Relaxed crystal structures

ScNb3O6 (P6322), relaxed in r2SCAN:
{"group": "P6_322", "cell": {"a": 5.04, "c": 10.983}, "sites": [["Sc", "2c", "1/3", "2/3", 0.25], ["Nb", "2a", 0, 0, 0], ["Nb", "4f", "1/3", "2/3", -0.0109], ["O", "12i", 0.3264, 0.9771, 0.1183]]}

CaNbO2N (Pmc21), relaxed in r2SCAN:
{"group": "Pmc2_1", "cell": {"a": 7.809, "b": 5.573, "c": 5.689}, "sites": [["Ca", "2a", 0, 0.7526, 0.035], ["Ca", "2b", 0.5, 0.7768, 0.9422], ["Nb", "4c", 0.2481, 0.2751, -0.0249], ["O", "2a", 0, 0.8433, 0.4649], ["O", "2b", 0.5, 0.6587, 0.5236], ["N", "4c", 0.2031, 0.4581, 0.287], ["O", "4c", 0.3022, 0.0443, 0.7167]]}

BaNbO2N (Pmc21), relaxed in r2SCAN:
{"group": "Pmc2_1", "cell": {"a": 4.035, "b": 5.979, "c": 5.989}, "sites": [["Ba", "2a", 0, 0.7729, 0], ["Nb", "2b", 0.5, 0.2778, -0.0145], ["O", "2a", 0, 0.2482, 0.0319], ["N", "2b", 0.5, 0.4996, 0.2742], ["O", "2b", 0.5, 0.0153, 0.7917]]}

LaNb3O6 (P-62m), relaxed in r2SCAN:
{"group": "P-62m", "cell": {"a": 5.063, "c": 6.136}, "sites": [["La", "1b", 0, 0, 0.5], ["Nb", "3f", 0.6637, 0, 0], ["O", "6i", 0.3302, 0, 0.2121]]}

YNb3O6 (P6322), relaxed in r2SCAN:
{"group": "P6_322", "cell": {"a": 5.048, "c": 11.742}, "sites": [["Y", "2c", "1/3", "2/3", 0.25], ["Nb", "2a", 0, 0, 0], ["Nb", "4f", "1/3", "2/3", -0.0081], ["O", "12i", 0.3275, 0.9834, 0.111]]}

MgNb2O4 (Pbcn), relaxed in r2SCAN:
{"group": "Pbcn", "cell": {"a": 10.673, "b": 5.803, "c": 5.041}, "sites": [["Mg", "4c", 0, 0.1536, 0.25], ["Nb", "8d", 0.2521, 0.1247, 0.5815], ["O", "8d", 0.1225, 0.1136, 0.9219], ["O", "8d", 0.1299, 0.633, 0.9115]]}

MgNb2O4 (P63/mmc), relaxed in r2SCAN:
{"group": "P6_3/mmc", "cell": {"a": 5.849, "c": 11.359}, "sites": [["Mg", "4f", "1/3", "2/3", 0.0313], ["Nb", "2b", 0, 0, 0.25], ["Nb", "6h", 0.4998, -0.0004, 0.25], ["O", "4f", "1/3", "2/3", 0.8634], ["O", "12k", 0.1721, 0.3442, 0.1343]]}
